Relaxed point defects in Pd7Au5 (C2/m)

Each is one defect in a periodic cell, named by the atoms that it adds and removes. Nearby atoms may have rearranged, and its site needn't be the most stable one. Unless it was free, the lattice is the bulk crystal's, which may come from another functional.

One interstitial N atom (Au35NPd49), relaxed in r2SCAN with the lattice free:
85
Lattice="-4.9506 0 9.3299 -7.3207 -9.9375 0.0101 -9.9013 -19.8751 18.6599" pbc="T T T"
Pd -8.098 -11.361 2.164
Pd -3.252 -2.847 2.346
Au -5.714 -7.107 2.371
N -8.12 -11.361 4.05
Pd -7.26 -9.808 4.695
Pd -7.34 -7.067 4.667
Pd -4.921 -5.673 4.678
Au -2.483 -4.276 4.66
Au -2.713 -1.423 4.735
Pd -9.002 -12.777 6.979
Pd -9.002 -9.944 6.979
Au -6.529 -8.479 7.003
Pd -4.111 -7.079 6.992
Au -6.55 -5.657 6.971
Pd -4.117 -4.253 6.973
Pd -4.186 -1.423 7.02
Pd -12.27 -18.454 9.347
Pd -12.268 -15.618 9.335
Au -9.849 -14.208 9.286
Au -9.858 -11.361 9.286
Au -9.849 -8.514 9.286
Pd -4.953 -2.863 9.288
Au -7.367 -12.785 9.363
Au -7.367 -9.937 9.363
Au -7.365 -7.09 9.373
Au -7.373 -4.259 9.369
Pd -13.086 -19.878 11.671
Au -10.666 -18.453 11.696
Pd -13.092 -17.035 11.679
Au -10.665 -15.615 11.701
Pd -13.092 -14.208 11.675
Pd -8.193 -14.208 11.673
Au -10.616 -12.791 11.676
Pd -8.183 -11.361 11.666
Au -10.616 -9.931 11.676
Pd -8.193 -8.514 11.673
Pd -8.213 -5.681 11.678
Pd -12.342 -21.298 13.971
Pd -12.328 -18.461 13.978
Au -14.741 -17.029 14.001
Pd -9.871 -17.049 14.008
Pd -12.29 -15.655 13.997
Pd -9.834 -14.24 14.021
Pd -12.211 -12.914 14.024
Au -7.434 -12.787 13.986
Pd -9.846 -11.361 14.005
Au -7.434 -9.935 13.986
Pd -9.834 -8.482 14.021
Pd -13.979 -24.143 16.318
Pd -14.001 -21.298 16.306
Au -11.543 -19.877 16.286
Pd -13.979 -18.454 16.318
Au -11.501 -17.065 16.301
Pd -13.949 -15.616 16.313
Pd -9.062 -15.642 16.322
Au -11.48 -14.242 16.332
Pd -9.088 -12.787 16.315
Au -11.492 -11.361 16.319
Pd -9.088 -9.935 16.315
Au -14.804 -25.558 18.631
Au -14.818 -22.721 18.627
Au -12.35 -21.298 18.642
Au -14.818 -19.876 18.627
Pd -9.903 -19.859 18.618
Au -14.804 -17.039 18.631
Pd -17.218 -26.979 18.665
Pd -17.221 -24.143 18.677
Pd -17.222 -21.298 18.677
Au -12.323 -18.463 18.699
Au -12.316 -15.631 18.703
Pd -18.042 -28.389 21.005
Pd -18.043 -25.562 21.009
Au -15.617 -24.144 21.026
Pd -18.037 -22.719 21.001
Au -15.605 -21.298 21.032
Pd -13.154 -19.875 21.006
Pd -13.164 -17.041 21.007
Au -19.691 -25.568 23.331
Pd -17.279 -24.136 23.308
Pd -14.895 -22.74 23.346
Pd -14.895 -19.857 23.346
Au -12.384 -18.446 23.32
Pd -18.899 -26.981 25.643
Au -16.494 -22.72 25.616
Pd -14.018 -18.469 25.633
